Relaxed structures from a DFT study of a free-standing (111) film of 5 cation layers cut from polar orthorhombic (Pca21) Hf0.5Zr0.5O2; polar axis c, Hf and Zr in alternate planes, with 2 × (OH⁻ added on the positive face and H⁺ added on the negative face) per 45 Å² cell

They can include metastable forms, forms that only their symmetry keeps from distorting, and reference structures, such as a clean host or a free molecule. Many lattices were held, and may come from another functional. Learned potentials proposed many of the starting structures, and made any amorphous part.

A film (4 H, 10 Hf, 42 O and 10 Zr atoms), relaxed in r2SCAN+rVV10:
66
Lattice="7.1419 0 0 3.5415 6.3552 0 0 0 29.8" pbc="T T F"
H 8.461 3.691 7.024
H 5.688 4.232 7.316
O 7.98 3.236 7.722
O 5.633 4.982 7.922
O 8.996 5.722 8.275
O 3.878 2.772 8.356
O 7.469 0.757 8.707
Zr 3.658 4.873 8.918
Hf 5.452 1.371 9.15
Zr 2.001 1.884 9.101
Hf 7.384 4.752 9.226
O 3.483 0.462 9.512
O 6.277 3.092 9.873
O 9.169 3.786 9.978
O 4.446 5.225 10.661
O 5.649 0.582 10.957
O 1.687 1.438 11.092
O 7.367 4.892 11.323
O 3.905 2.661 11.491
Zr 3.574 0.631 11.899
Zr 5.523 3.795 11.928
Hf 8.919 3.462 12.117
Hf 0.198 0.344 12.157
O 7.036 2.41 12.543
O 2.831 4.998 12.847
O 5.582 5.762 12.893
O 4.656 0.777 13.56
O 2.349 2.152 13.557
O 5.197 3.399 13.988
O 7.814 4.333 14.049
O 7.37 0.431 14.304
Zr 7.099 2.517 14.76
Zr 9.054 5.717 14.826
Hf 3.702 2.187 15.042
Hf 5.268 5.353 14.971
O 3.451 4.271 15.512
O 3.073 0.331 15.672
O 5.602 1.343 15.848
O 1.462 2.515 16.124
O 6.233 3.998 16.24
O 8.766 5.327 16.942
O 4.414 6.075 16.914
O 3.793 2.302 17.298
Zr 3.476 4.385 17.647
Zr 1.885 1.274 17.665
Hf 5.297 0.936 17.875
Hf 7.214 4.153 17.944
O 6.91 2.112 18.234
O 7.009 6.21 18.509
O 1.937 3.334 18.7
O 5.202 4.179 18.879
O 9.941 5.938 19.127
O 1.639 0.974 19.823
O 4.573 1.655 19.947
O 7.336 4.303 20.357
Zr 3.437 0.032 20.616
Hf 1.653 2.863 20.673
Zr 5.354 3.387 20.707
Hf 3.559 6.267 20.889
O 3.3 4.051 21.093
O 6.986 1.987 21.424
O 5.336 5.436 21.575
O 8.794 6.172 21.907
O 2.777 1.62 22.072
H 8.76 5.426 22.515
H 2.3 1.17 22.776

A film (4 H, 10 Hf, 42 O and 10 Zr atoms), relaxed in r2SCAN+rVV10:
66
Lattice="7.1419 0 0 3.5415 6.3552 0 0 0 30.4" pbc="T T F"
H 8.444 3.676 7.009
H 5.681 4.22 7.295
O 7.961 3.219 7.706
O 5.621 4.965 7.906
O 8.977 5.704 8.246
O 3.861 2.753 8.335
O 7.457 0.738 8.674
Zr 3.642 4.858 8.896
Hf 5.44 1.354 9.116
Zr 1.984 1.866 9.085
Hf 7.371 4.734 9.211
O 3.469 0.445 9.504
O 6.266 3.072 9.858
O 9.155 3.77 9.959
O 4.433 5.205 10.639
O 5.645 0.551 10.91
O 1.663 1.42 11.072
O 7.357 4.868 11.311
O 3.893 2.643 11.453
Zr 3.568 0.618 11.869
Zr 5.507 3.771 11.906
Hf 7.307 0.32 12.143
Hf 8.908 3.435 12.097
O 7.024 2.385 12.535
O 2.822 4.969 12.823
O 5.57 5.743 12.858
O 4.762 0.8 13.462
O 2.376 2.097 13.519
O 5.174 3.385 13.987
O 7.846 4.251 14.016
O 7.358 0.397 14.313
Zr 7.095 2.475 14.749
Zr 8.97 5.726 14.791
Hf 5.28 5.334 14.925
Hf 3.672 2.154 15.031
O 3.29 0.169 15.426
O 3.413 4.264 15.506
O 5.595 1.372 15.879
O 1.502 2.383 16.113
O 6.258 3.96 16.212
O 4.601 6.04 16.871
O 8.736 5.365 16.969
O 3.685 2.238 17.346
Zr 3.462 4.412 17.577
Zr 1.772 1.313 17.831
Hf 5.261 0.943 17.867
Hf 7.136 4.224 17.941
O 6.947 2.149 18.254
O 6.927 6.265 18.528
O 9.052 3.554 18.817
O 5.063 3.967 18.823
O 10.251 6.053 18.954
O 1.821 1.298 20.11
O 4.913 1.364 20.087
O 7.051 4.356 20.201
Zr 5.291 3.344 20.699
Zr 6.943 6.333 20.705
Hf 6.972 0.242 20.801
Hf 8.693 3.29 20.791
O 4.941 5.378 21.307
O 9.022 5.347 21.356
O 6.991 2.254 21.548
O 3.415 3.089 21.736
H 3.421 2.205 22.246
O 3.406 0.742 22.623
H 2.923 0.436 23.391

A film (4 H, 10 Hf, 42 O and 10 Zr atoms), relaxed in r2SCAN+rVV10:
66
Lattice="7.1419 0 0 3.5415 6.3552 0 0 0 30" pbc="T T F"
H 7.528 2.768 7.004
H 5.672 4.357 7.062
O 8.096 3.276 7.587
O 5.647 5.011 7.769
O 3.909 2.771 8.235
O 9.001 5.762 8.169
O 7.469 0.806 8.498
Zr 3.65 4.88 8.751
Hf 5.44 1.386 9.03
Zr 2.015 1.888 8.965
Hf 7.392 4.758 9.075
O 3.48 0.458 9.397
O 6.275 3.112 9.75
O 9.168 3.795 9.815
O 4.437 5.241 10.495
O 5.66 0.583 10.818
O 1.663 1.447 10.944
O 7.373 4.894 11.183
O 3.91 2.665 11.309
Zr 3.571 0.642 11.753
Zr 5.516 3.803 11.774
Hf 7.326 0.342 12.027
Hf 8.917 3.462 11.96
O 7.03 2.409 12.419
O 2.844 4.981 12.7
O 5.58 5.758 12.745
O 4.746 0.8 13.354
O 2.403 2.112 13.354
O 5.191 3.416 13.87
O 7.854 4.278 13.887
O 0.233 0.419 14.19
Zr 7.093 2.503 14.611
Zr 8.994 5.727 14.666
Hf 5.278 5.35 14.834
Hf 3.675 2.181 14.892
O 3.25 0.219 15.364
O 3.432 4.287 15.396
O 5.599 1.388 15.695
O 1.569 2.389 15.902
O 6.287 4 16.133
O 8.717 5.331 16.822
O 4.512 6.071 16.806
O 3.745 2.288 17.208
Zr 3.444 4.393 17.502
Zr 1.796 1.369 17.611
Hf 5.308 0.922 17.664
Hf 7.127 4.24 17.904
O 6.981 2.126 18.029
O 3.405 0.007 18.402
O 9.011 3.449 18.701
O 5.134 4.087 18.751
O 10.013 5.896 18.921
O 5.084 1.467 19.706
O 1.586 1.095 20.002
O 7.153 4.583 20.302
Zr 3.537 0.41 20.441
Zr 5.207 3.442 20.648
Hf 6.88 0.304 20.674
Hf 8.591 3.1 20.768
O 3.395 2.459 21.207
O 6.85 2.266 21.402
O 4.373 5.147 21.387
O 8.665 6.336 21.798
H 8.671 5.434 22.289
O 8.811 3.992 22.588
H 2.529 3.859 22.996

A film (4 H, 10 Hf, 42 O and 10 Zr atoms), relaxed in r2SCAN+rVV10:
66
Lattice="7.1419 0 0 3.5415 6.3552 0 0 0 29.8" pbc="T T F"
H 8.487 3.705 7.022
H 5.71 4.257 7.309
O 8.003 3.251 7.72
O 5.656 5.005 7.917
O 9.023 5.739 8.273
O 3.901 2.789 8.356
O 7.493 0.778 8.714
Zr 3.682 4.89 8.917
Hf 5.478 1.39 9.143
Zr 2.027 1.902 9.104
Hf 7.407 4.767 9.221
O 3.509 0.481 9.505
O 6.288 3.117 9.866
O 9.192 3.802 9.975
O 4.461 5.246 10.662
O 5.666 0.618 10.96
O 1.727 1.458 11.104
O 7.393 4.913 11.315
O 3.907 2.691 11.537
Zr 3.606 0.638 11.892
Zr 5.543 3.823 11.935
Hf 8.946 3.49 12.124
Hf 0.224 0.38 12.159
O 7.062 2.45 12.527
O 2.833 5.045 12.845
O 5.602 5.797 12.888
O 4.639 0.816 13.574
O 2.3 2.248 13.644
O 5.229 3.43 13.983
O 7.791 4.414 14.074
O 7.392 0.476 14.292
Zr 7.139 2.571 14.768
Zr 9.094 5.754 14.833
Hf 3.753 2.233 15.046
Hf 5.294 5.397 14.978
O 3.473 4.308 15.498
O 3.029 0.422 15.704
O 5.632 1.37 15.844
O 8.52 2.632 16.239
O 6.207 4.039 16.248
O 8.788 5.357 16.93
O 4.398 6.126 16.912
O 3.814 2.337 17.267
Zr 3.502 4.412 17.649
Zr 1.91 1.295 17.677
Hf 5.311 0.96 17.882
Hf 7.263 4.143 17.919
O 6.903 2.135 18.296
O 7.033 6.216 18.487
O 1.987 3.334 18.718
O 5.228 4.223 18.857
O 9.938 5.946 19.133
O 1.665 0.98 19.833
O 4.557 1.692 19.904
O 7.382 4.3 20.324
Zr 3.471 0.014 20.594
Hf 1.698 2.873 20.691
Zr 5.391 3.395 20.665
Hf 3.594 6.25 20.884
O 3.346 4.056 21.06
O 7.005 1.976 21.45
O 5.383 5.427 21.554
O 8.819 6.186 21.897
O 2.865 1.603 22.077
H 5.236 0.594 22.487
H 2.374 1.161 22.778
